Relaxed structures: P4/mmm TiAlN2(001) [rock salt (100)] on Pca21 ZrO2(110)

9 cells of TiAlN2(001) on 2 of ZrO2(110), with [1-30] along [1-11]; the film is strained by +1.6% and −4.9% in the plane and +1.4% along its normal. The learned potential PET-MAD placed the film on the substrate, for up to three pairs of terminations. DFT then relaxed up to 6 Å on each side of the interface, with the rest of the substrate held and the rest of the film rigid, and the same atoms of each slab alone.

The interface (27 Al, 54 N, 80 O, 27 Ti and 40 Zr atoms), relaxed in r2SCAN+rVV10:
228
Lattice="5.0854 7.3101 0 -5.0854 7.3101 0 0 0 43.2" pbc="T T F"
O 1.215 3.359 6.921
O 1.215 10.669 6.921
O -1.644 7.774 6.954
O 3.441 7.774 6.954
O -1.233 3.262 7.128
O -1.233 10.572 7.128
Zr -0.067 1.582 7.402
Zr 0.037 4.946 7.37
Zr -0.067 8.892 7.402
Zr 0.037 12.256 7.37
O -4.23 6.869 7.463
O 0.856 6.869 7.463
O -1.773 5.369 8.283
O 3.312 5.369 8.283
Zr -2.515 7.21 8.719
Zr 2.57 7.21 8.719
Zr -2.532 10.693 8.706
Zr 2.553 10.693 8.706
O -3.805 9.002 9.031
O 1.28 9.002 9.031
O 0.772 4.556 9.143
O 0.772 11.866 9.143
O -1.24 8.928 9.151
O 3.845 8.928 9.151
O -3.821 6.861 10.524
O 1.264 6.861 10.524
O -1.823 3.972 10.572
O -1.823 11.282 10.572
O -1.275 6.755 10.687
O 3.811 6.755 10.687
Zr 0.03 1.262 10.838
Zr 0.03 8.573 10.838
Zr -0.018 5.088 10.982
Zr -0.018 12.398 10.982
O 0.712 3.098 11.438
O 0.712 10.408 11.438
O -1.833 8.9 11.889
O 3.252 8.9 11.889
Zr -2.534 6.93 12.401
Zr 2.551 6.93 12.401
Zr -2.534 10.706 12.526
Zr 2.551 10.706 12.526
O 1.271 5.247 12.653
O -4.376 8.007 12.748
O 0.709 8.007 12.748
O 1.272 12.557 12.653
O -1.271 5.114 12.781
O -1.271 12.424 12.781
O 1.272 3.077 14.198
O -1.833 7.494 14.231
O 3.252 7.495 14.231
O 1.271 10.387 14.198
O -1.271 2.944 14.326
O -1.271 10.254 14.326
Zr 0.008 4.796 14.452
Zr 0.008 12.106 14.452
Zr 0.008 1.261 14.577
Zr 0.008 8.571 14.577
O -4.376 6.601 15.089
O 0.709 6.601 15.089
O -1.833 5.098 15.541
O 3.252 5.098 15.541
Zr -2.534 10.439 16.053
Zr 2.551 10.439 16.053
Zr -2.534 6.904 16.178
Zr 2.551 6.904 16.178
O -3.814 8.756 16.305
O 1.272 8.756 16.305
O 0.709 4.205 16.4
O -1.271 8.623 16.433
O 3.814 8.623 16.433
O 0.709 11.515 16.4
O -1.833 3.693 17.883
O -3.814 6.585 17.85
O 1.271 6.585 17.85
O -1.833 11.003 17.883
O -1.271 6.452 17.978
O 3.814 6.452 17.978
Zr 0.008 0.994 18.104
Zr 0.008 8.304 18.104
Zr 0.008 4.769 18.229
Zr 0.008 12.079 18.229
O 0.709 2.799 18.741
O 0.709 10.109 18.741
O -1.848 8.551 19.207
O 3.298 8.625 19.194
Zr 2.583 6.67 19.701
Zr -2.539 6.661 19.808
Zr -2.57 10.381 19.804
Zr 2.546 10.398 19.799
O 1.243 5.056 19.92
O 1.242 12.26 19.88
O -1.288 4.756 20.02
O -4.348 7.755 20.125
O 0.834 7.782 20.124
O -1.317 12.109 20.1
O -1.181 9.796 21.433
O 1.327 3.106 21.518
O -1.212 6.686 21.533
O 3.479 7.21 21.492
O 1.311 10.049 21.473
O -1.26 2.881 21.719
Zr -0.048 4.73 21.661
Zr -0.079 11.651 21.692
Zr 0.07 1.231 22.005
Zr 0.26 8.251 22.05
O -3.463 5.211 22.368
O -3.132 8.075 22.403
O 0.995 6.341 22.624
O -1.793 11.967 22.973
Zr -2.311 9.903 23.235
Zr 2.316 10.718 23.299
Zr 2.862 6.606 23.387
Zr -2.348 6.54 23.511
O -1.047 4.628 23.58
O 0.221 10.513 23.635
O 4.797 7.25 23.67
O 2.224 8.638 23.684
O -1.079 8.202 23.8
O 0.91 2.548 23.883
Al -0.81 4.252 25.385
Al 0.147 10.485 25.446
Al 4.881 7.231 25.487
N 2.677 6.695 25.631
Al 2.443 8.793 25.595
N -1.829 10.103 25.637
Al 1.171 2.334 25.655
N -3.383 7.625 25.69
Al -1.386 8.115 25.719
N 2.248 10.799 25.674
N -0.721 1.789 25.849
N 1.032 4.43 25.849
Al -3.275 5.444 25.828
N -1.147 6.118 25.77
N -0.134 12.47 25.826
Al 3.003 4.743 25.938
N 0.529 8.483 25.913
Al 0.761 6.439 25.966
Ti -0.668 1.926 27.826
Ti -3.474 7.655 27.847
N 1.312 2.332 27.901
Ti 1.009 4.303 27.921
N 3.002 4.785 27.945
N -3.194 5.575 27.862
Ti -1.231 6.005 27.902
N -1.488 8.02 27.935
Ti 0.48 8.504 27.926
Ti -1.783 10.035 27.924
Ti 2.192 10.806 27.862
Ti -0.077 12.456 27.896
N -0.945 3.971 28.011
N 0.774 6.405 27.967
Ti 2.77 6.849 27.953
N 4.729 7.186 27.994
N 2.462 8.815 28.011
N 0.196 10.481 28.01
Al 1.312 2.322 30.047
Al -0.942 3.953 30.033
Al 3.017 4.772 30.028
Al -3.193 5.582 30.02
Al 0.757 6.4 30.018
Al 4.732 7.215 30.024
N -3.467 7.615 30.037
Al -1.504 8.021 30.035
N -1.796 10.048 30.047
Al 0.203 10.468 30.049
N -0.646 1.924 30.066
N 1.044 4.363 30.061
N -1.224 5.998 30.05
N 2.737 6.794 30.059
N 0.476 8.43 30.077
Al 2.468 8.842 30.051
N 2.176 10.875 30.05
N -0.083 12.489 30.059
Ti -0.652 1.93 32.17
N 1.326 2.336 32.17
N -0.934 3.961 32.17
Ti 1.043 4.367 32.17
N 3.021 4.773 32.17
N -3.195 5.585 32.17
Ti -1.217 5.991 32.17
N 0.761 6.397 32.17
Ti 2.738 6.803 32.17
N 4.716 7.21 32.17
Ti -3.477 7.616 32.17
N -1.499 8.022 32.17
Ti 0.478 8.428 32.17
N 2.456 8.834 32.17
Ti -1.782 10.052 32.17
N 0.196 10.458 32.17
Ti 2.173 10.865 32.17
Ti -0.087 12.489 32.17
N -0.651 1.93 34.269
Al 1.326 2.337 34.269
Al -0.934 3.961 34.269
N 1.044 4.367 34.269
Al 3.022 4.773 34.269
Al -3.194 5.585 34.269
N -1.216 5.991 34.269
Al 0.761 6.398 34.269
N 2.739 6.803 34.269
Al 4.717 7.21 34.269
N -3.476 7.616 34.269
Al -1.499 8.022 34.269
N 0.479 8.428 34.269
Al 2.456 8.835 34.269
N -1.781 10.052 34.269
Al 0.196 10.459 34.269
N 2.175 10.864 34.269
N -0.086 12.489 34.269
Ti -0.649 1.929 36.296
Ti 1.046 4.366 36.296
Ti -1.214 5.99 36.296
Ti 2.741 6.803 36.296
Ti -3.474 7.615 36.296
Ti 0.481 8.427 36.296
Ti -1.779 10.052 36.296
Ti 2.176 10.864 36.296
Ti -0.084 12.488 36.296
N 1.328 2.335 36.355
N -0.932 3.96 36.355
N 3.023 4.772 36.355
N -3.192 5.584 36.355
N 0.763 6.396 36.355
N 4.718 7.208 36.355
N -1.497 8.021 36.355
N 2.458 8.833 36.355
N 0.198 10.457 36.355

The strained slab of P4/mmm TiAlN2(001) [rock salt (100)] alone (27 Al, 54 N and 27 Ti atoms), relaxed in r2SCAN+rVV10:
108
Lattice="5.0854 7.3101 0 -5.0854 7.3101 0 0 0 24" pbc="T T F"
N -0.771 2.021 6.68
N 0.924 4.458 6.68
N -1.336 6.082 6.68
N 2.619 6.894 6.68
N -3.597 7.706 6.68
N 0.359 8.519 6.68
N -1.902 10.143 6.68
N 2.054 10.955 6.68
N -0.206 12.58 6.68
Al 1.206 2.427 6.784
Al -1.054 4.051 6.784
Al 2.901 4.864 6.784
Al -3.314 5.676 6.784
Al 0.641 6.488 6.784
Al 4.597 7.3 6.784
Al -1.619 8.113 6.784
Al 2.336 8.925 6.784
Al 0.076 10.549 6.784
Ti -0.771 2.021 8.863
N 1.206 2.427 8.858
N -1.054 4.051 8.858
Ti 0.924 4.457 8.863
N 2.901 4.864 8.858
N -3.314 5.676 8.858
Ti -1.336 6.082 8.863
N 0.641 6.488 8.858
Ti 2.619 6.894 8.863
N 4.597 7.3 8.858
Ti -3.596 7.706 8.863
N -1.619 8.113 8.858
Ti 0.359 8.519 8.863
N 2.336 8.925 8.858
Ti -1.901 10.143 8.863
N 0.076 10.549 8.858
Ti 2.054 10.955 8.863
Ti -0.206 12.58 8.863
N -0.771 2.021 10.988
Al 1.206 2.427 10.979
Al -1.054 4.051 10.979
N 0.924 4.457 10.988
Al 2.902 4.864 10.979
Al -3.314 5.676 10.979
N -1.336 6.082 10.988
Al 0.642 6.488 10.979
N 2.619 6.894 10.988
Al 4.597 7.3 10.979
N -3.596 7.706 10.988
Al -1.619 8.112 10.979
N 0.359 8.519 10.988
Al 2.337 8.925 10.979
N -1.901 10.143 10.988
Al 0.076 10.549 10.979
N 2.054 10.955 10.988
N -0.206 12.58 10.988
Ti -0.771 2.021 13.102
N 1.207 2.427 13.102
N -1.054 4.051 13.102
Ti 0.924 4.457 13.102
N 2.902 4.863 13.102
N -3.314 5.676 13.102
Ti -1.336 6.082 13.102
N 0.642 6.488 13.102
Ti 2.619 6.894 13.102
N 4.597 7.3 13.102
Ti -3.596 7.706 13.102
N -1.619 8.112 13.102
Ti 0.359 8.518 13.102
N 2.337 8.925 13.102
Ti -1.901 10.143 13.102
N 0.076 10.549 13.102
Ti 2.054 10.955 13.102
Ti -0.206 12.58 13.102
N -0.77 2.021 15.201
Al 1.207 2.427 15.201
Al -1.053 4.052 15.201
N 0.925 4.457 15.201
Al 2.902 4.864 15.201
Al -3.313 5.676 15.201
N -1.335 6.082 15.201
Al 0.642 6.488 15.201
N 2.62 6.894 15.201
Al 4.598 7.301 15.201
N -3.595 7.706 15.201
Al -1.618 8.113 15.201
N 0.36 8.518 15.201
Al 2.337 8.925 15.201
N -1.9 10.143 15.201
Al 0.077 10.549 15.201
N 2.055 10.955 15.201
N -0.205 12.58 15.201
Ti -0.768 2.02 17.228
Ti 0.927 4.457 17.228
Ti -1.333 6.081 17.228
Ti 2.622 6.893 17.228
Ti -3.593 7.705 17.228
Ti 0.362 8.518 17.228
Ti -1.898 10.142 17.228
Ti 2.057 10.954 17.228
Ti -0.203 12.579 17.228
N 1.209 2.426 17.287
N -1.052 4.05 17.287
N 2.904 4.862 17.287
N -3.312 5.675 17.287
N 0.644 6.487 17.287
N 4.599 7.299 17.287
N -1.617 8.111 17.287
N 2.339 8.924 17.287
N 0.078 10.548 17.287

The interface (27 Al, 54 N, 80 O, 27 Ti and 40 Zr atoms), relaxed in r2SCAN+rVV10:
228
Lattice="5.0854 7.3101 0 -5.0854 7.3101 0 0 0 43.2" pbc="T T F"
O -2.263 5.507 6.519
O 2.822 5.507 6.519
Zr 2.353 3.627 7.286
Zr 2.353 10.938 7.286
O -1.233 8.893 7.389
O 3.853 8.893 7.389
O -3.714 8.977 7.407
O 1.371 8.977 7.407
Zr -2.463 7.285 7.451
Zr 2.622 7.285 7.451
O 0.573 4.38 7.55
O 0.573 11.69 7.55
O -3.842 6.842 8.907
O 1.244 6.842 8.907
Zr 0.016 1.344 9.025
O -1.921 4.057 8.99
Zr 0.017 8.654 9.025
O -1.921 11.367 8.99
O -1.265 6.774 9.083
O 3.82 6.774 9.083
Zr 0.008 5.056 9.345
Zr 0.008 12.366 9.345
O 0.665 3.089 9.869
O 0.665 10.399 9.869
O -1.873 8.928 10.234
O 3.212 8.928 10.234
Zr -2.566 6.98 10.822
Zr 2.52 6.98 10.822
Zr -2.551 10.694 10.951
Zr 2.534 10.694 10.951
O 1.275 5.254 11.059
O -4.384 8.011 11.129
O 0.701 8.011 11.129
O 1.275 12.564 11.059
O -1.274 5.104 11.174
O -1.274 12.414 11.174
O 1.272 3.077 12.591
O -1.833 7.494 12.623
O 3.252 7.495 12.623
O 1.271 10.387 12.591
O -1.271 2.944 12.719
O -1.271 10.254 12.719
Zr 0.008 4.796 12.845
Zr 0.008 12.106 12.845
Zr 0.008 1.261 12.97
Zr 0.008 8.571 12.97
O -4.376 6.601 13.482
O 0.709 6.601 13.482
O -1.833 5.098 13.934
O 3.252 5.098 13.934
Zr -2.534 10.439 14.446
Zr 2.551 10.439 14.446
Zr -2.534 6.904 14.571
Zr 2.551 6.904 14.571
O -3.814 8.756 14.698
O 1.272 8.756 14.698
O 0.709 4.205 14.793
O -1.271 8.623 14.826
O 3.814 8.623 14.826
O 0.709 11.515 14.793
O -3.814 6.585 16.243
O 1.271 6.585 16.243
O -1.833 3.693 16.276
O -1.833 11.003 16.276
O -1.271 6.452 16.371
O 3.814 6.452 16.371
Zr 0.008 0.994 16.497
Zr 0.008 8.304 16.497
Zr 0.008 4.769 16.622
Zr 0.008 12.079 16.622
O 0.709 2.799 17.134
O 0.709 10.109 17.134
O -1.834 8.607 17.586
O 3.252 8.607 17.586
Zr -2.534 6.637 18.098
Zr 2.551 6.637 18.098
Zr -2.534 10.412 18.223
Zr 2.551 10.412 18.223
O 1.272 4.954 18.35
O 1.271 12.264 18.35
O -4.376 7.713 18.445
O 0.709 7.713 18.445
O -1.271 4.821 18.478
O -1.271 12.131 18.478
O 1.296 2.797 19.894
O -1.791 7.18 19.92
O 1.279 10.067 19.884
O -1.279 2.651 20.01
O 3.222 7.159 19.961
Zr -0.01 4.525 20.104
O -1.302 10.027 20.071
Zr 0.052 11.785 20.148
Zr -0.052 0.947 20.227
Zr -0.004 8.299 20.267
O 0.685 13.6 20.712
O 0.736 6.318 20.789
O -1.866 4.776 21.193
O -1.644 12.169 21.632
Zr -2.636 10.162 21.774
Zr -2.55 6.563 21.89
O -3.815 8.396 21.891
Zr 2.576 10.231 21.854
O 0.61 3.818 21.974
Zr 2.483 6.732 22.006
O 1.239 8.522 22.034
O -1.374 8.432 22.126
O 0.75 11.189 22.065
O 3.803 8.397 22.15
O -3.97 6.092 23.4
O -1.24 6.217 23.452
O 1.179 6.354 23.499
Zr 0.147 0.571 23.617
Zr -0.524 11.921 23.556
Zr -0.124 7.926 23.689
O -1.772 3.493 23.778
Zr 0.177 4.49 23.801
O 2.461 4.132 23.925
O 3.724 6.585 24.013
O -0.352 9.959 24.159
O 0.672 2.319 24.263
Al -1.903 3.392 25.596
Al 2.369 4.344 25.777
N 0.337 4.136 26.011
Al 3.87 6.777 25.955
N -4.238 7.293 26.003
N -0.238 7.958 25.989
Al -0.504 10.045 25.974
N -0.728 12.12 25.967
Al 0.647 2.064 26.072
N 3.656 8.833 26.057
N -1.972 5.615 26.19
N 2 6.392 26.232
N -2.45 9.674 26.204
N 1.42 10.459 26.186
Al 1.209 12.573 26.236
Al -2.277 7.621 26.251
Al 1.76 8.41 26.312
Al 0.028 6.019 26.37
N 0.606 1.963 28.217
Ti 0.317 3.97 28.246
Ti -4.248 7.28 28.249
Ti 3.714 8.925 28.239
Ti -2.507 9.742 28.244
Ti -1.952 5.524 28.271
N 0.023 6.044 28.328
Ti 2.054 6.355 28.285
N 3.984 6.84 28.302
N -2.233 7.637 28.271
Ti -0.264 8.104 28.318
N 1.733 8.434 28.291
N -0.521 10.077 28.308
Ti 1.459 10.507 28.267
Ti -0.815 12.07 28.258
N 1.151 12.549 28.267
N -1.658 3.579 28.407
N 2.295 4.402 28.364
Al 0.6 1.968 30.407
Al -1.661 3.58 30.413
N 0.318 3.987 30.411
Al 2.292 4.394 30.41
N -1.953 5.627 30.418
Al 0.029 6.018 30.382
N 2.009 6.433 30.426
Al 3.99 6.841 30.377
N -4.207 7.25 30.398
Al -2.238 7.648 30.367
N -0.25 8.057 30.41
Al 1.737 8.459 30.385
N 3.714 8.863 30.407
N -2.514 9.671 30.416
Al -0.53 10.09 30.407
N 1.437 10.487 30.421
N -0.804 12.118 30.405
Al 1.16 12.528 30.397
N 0.598 1.963 32.527
N -1.663 3.587 32.527
Ti 0.315 3.993 32.527
N 2.293 4.399 32.527
Ti -1.945 5.618 32.527
N 0.032 6.024 32.527
Ti 2.01 6.43 32.527
N 3.988 6.836 32.527
Ti -4.205 7.242 32.527
N -2.228 7.648 32.527
Ti -0.25 8.055 32.527
N 1.728 8.461 32.527
Ti 3.705 8.867 32.527
Ti -2.51 9.679 32.527
N -0.532 10.085 32.527
Ti 1.445 10.491 32.527
Ti -0.815 12.116 32.527
N 1.163 12.522 32.527
Al 0.598 1.963 34.626
Al -1.662 3.588 34.626
N 0.316 3.993 34.626
Al 2.293 4.4 34.626
N -1.944 5.618 34.626
Al 0.033 6.024 34.626
N 2.011 6.43 34.626
Al 3.988 6.837 34.626
N -4.204 7.242 34.626
Al -2.227 7.649 34.626
N -0.249 8.055 34.626
Al 1.728 8.461 34.626
N 3.706 8.867 34.626
N -2.509 9.679 34.626
Al -0.532 10.086 34.626
N 1.446 10.491 34.626
N -0.814 12.116 34.626
Al 1.163 12.522 34.626
N 0.6 1.962 36.712
N -1.661 3.586 36.712
Ti 0.318 3.993 36.653
N 2.295 4.399 36.712
Ti -1.942 5.617 36.653
N 0.035 6.023 36.712
Ti 2.013 6.429 36.653
N 3.99 6.835 36.712
Ti -4.202 7.242 36.653
N -2.226 7.647 36.712
Ti -0.247 8.054 36.653
N 1.73 8.46 36.712
Ti 3.708 8.866 36.653
Ti -2.507 9.678 36.653
N -0.53 10.084 36.712
Ti 1.448 10.491 36.653
Ti -0.812 12.115 36.653
N 1.165 12.521 36.712

The strained slab of P4/mmm TiAlN2(001) [rock salt (100)] alone (27 Al, 54 N and 27 Ti atoms), relaxed in r2SCAN+rVV10:
108
Lattice="5.0854 7.3101 0 -5.0854 7.3101 0 0 0 24" pbc="T T F"
N 0.369 1.354 6.67
Ti 0.652 3.385 6.723
N -1.326 3.79 6.67
Ti 2.912 5.009 6.723
N 0.934 5.415 6.67
Ti -1.043 5.821 6.723
N -3.021 6.227 6.67
N 3.195 7.04 6.67
Ti 1.217 7.445 6.723
N -0.761 7.852 6.67
Ti -2.738 8.258 6.723
Ti 3.477 9.07 6.723
N 1.5 9.476 6.67
Ti -0.478 9.882 6.723
N -2.456 10.288 6.67
Ti 1.782 11.507 6.723
N -0.196 11.913 6.67
Ti 0.087 13.943 6.723
Al 0.37 1.354 8.782
N 0.652 3.385 8.769
Al -1.325 3.791 8.782
N 2.912 5.009 8.769
Al 0.935 5.415 8.782
N -1.043 5.822 8.769
Al -3.02 6.227 8.782
Al 3.195 7.04 8.782
N 1.217 7.446 8.769
Al -0.76 7.852 8.782
N -2.738 8.258 8.769
N 3.478 9.07 8.769
Al 1.5 9.476 8.782
N -0.478 9.883 8.769
Al -2.455 10.289 8.782
N 1.782 11.507 8.769
Al -0.196 11.913 8.782
N 0.087 13.944 8.769
N 0.37 1.354 10.881
Ti 0.653 3.385 10.889
N -1.325 3.791 10.881
Ti 2.913 5.009 10.889
N 0.935 5.416 10.881
Ti -1.042 5.822 10.889
N -3.02 6.228 10.881
N 3.196 7.04 10.881
Ti 1.218 7.446 10.889
N -0.76 7.852 10.881
Ti -2.737 8.258 10.889
Ti 3.478 9.071 10.889
N 1.5 9.477 10.881
Ti -0.477 9.883 10.889
N -2.455 10.289 10.881
Ti 1.783 11.507 10.889
N -0.195 11.914 10.881
Ti 0.088 13.944 10.889
Al 0.371 1.355 13
N 0.653 3.385 13
Al -1.324 3.791 13
N 2.914 5.01 13
Al 0.936 5.416 13
N -1.042 5.822 13
Al -3.019 6.228 13
Al 3.196 7.04 13
N 1.219 7.447 13
Al -0.759 7.853 13
N -2.737 8.259 13
N 3.479 9.071 13
Al 1.501 9.477 13
N -0.477 9.883 13
Al -2.454 10.289 13
N 1.784 11.508 13
Al -0.194 11.914 13
N 0.088 13.944 13
N 0.371 1.354 15.104
Ti 0.653 3.384 15.107
N -1.324 3.79 15.104
Ti 2.913 5.009 15.107
N 0.936 5.415 15.104
Ti -1.042 5.821 15.107
N -3.019 6.227 15.104
N 3.196 7.039 15.104
Ti 1.218 7.445 15.107
N -0.759 7.851 15.104
Ti -2.737 8.257 15.107
Ti 3.478 9.07 15.107
N 1.501 9.476 15.104
Ti -0.477 9.882 15.107
N -2.454 10.288 15.104
Ti 1.783 11.507 15.107
N -0.194 11.913 15.104
Ti 0.088 13.943 15.107
Al 0.369 1.357 17.204
Al -1.326 3.793 17.204
Al 0.935 5.418 17.204
Al -3.021 6.23 17.204
Al 3.195 7.042 17.204
Al -0.761 7.855 17.204
Al 1.5 9.479 17.204
Al -2.456 10.291 17.204
Al -0.196 11.916 17.204
N 0.649 3.384 17.29
N 2.91 5.009 17.29
N -1.046 5.821 17.29
N 1.214 7.446 17.29
N -2.741 8.258 17.29
N 3.475 9.07 17.29
N -0.481 9.882 17.29
N 1.78 11.507 17.29
N 0.084 13.944 17.29
